Relaxed crystal structures

HgIn2O4 (Fd-3m), relaxed in r2SCAN:
{"group": "Fd-3m", "origin": 2, "cell": {"a": 9.279}, "sites": [["Hg", "8a", 0.125, 0.125, 0.125], ["In", "16d", 0.5, 0.5, 0.5], ["O", "32e", 0.2654, 0.2654, 0.2654]]}

CdAl2O4 (Fd-3m), relaxed in r2SCAN:
{"group": "Fd-3m", "origin": 2, "cell": {"a": 8.376}, "sites": [["Cd", "8a", 0.125, 0.125, 0.125], ["Al", "16d", 0.5, 0.5, 0.5], ["O", "32e", 0.2702, 0.2702, 0.2702]]}

CaAl2O4 (Fd-3m), relaxed in r2SCAN:
{"group": "Fd-3m", "origin": 2, "cell": {"a": 8.445}, "sites": [["Ca", "8a", 0.125, 0.125, 0.125], ["Al", "16d", 0.5, 0.5, 0.5], ["O", "32e", 0.2704, 0.2704, 0.2704]]}

MgRh2O4 (Fd-3m), relaxed in r2SCAN:
{"group": "Fd-3m", "origin": 2, "cell": {"a": 8.548}, "sites": [["Mg", "8a", 0.125, 0.125, 0.125], ["Rh", "16d", 0.5, 0.5, 0.5], ["O", "32e", 0.26, 0.26, 0.26]]}

MgRh2O4 (Fd-3m), relaxed in r2SCANh:
{"group": "Fd-3m", "origin": 2, "cell": {"a": 8.517}, "sites": [["Mg", "8a", 0.125, 0.125, 0.125], ["Rh", "16d", 0.5, 0.5, 0.5], ["O", "32e", 0.2601, 0.2601, 0.2601]]}
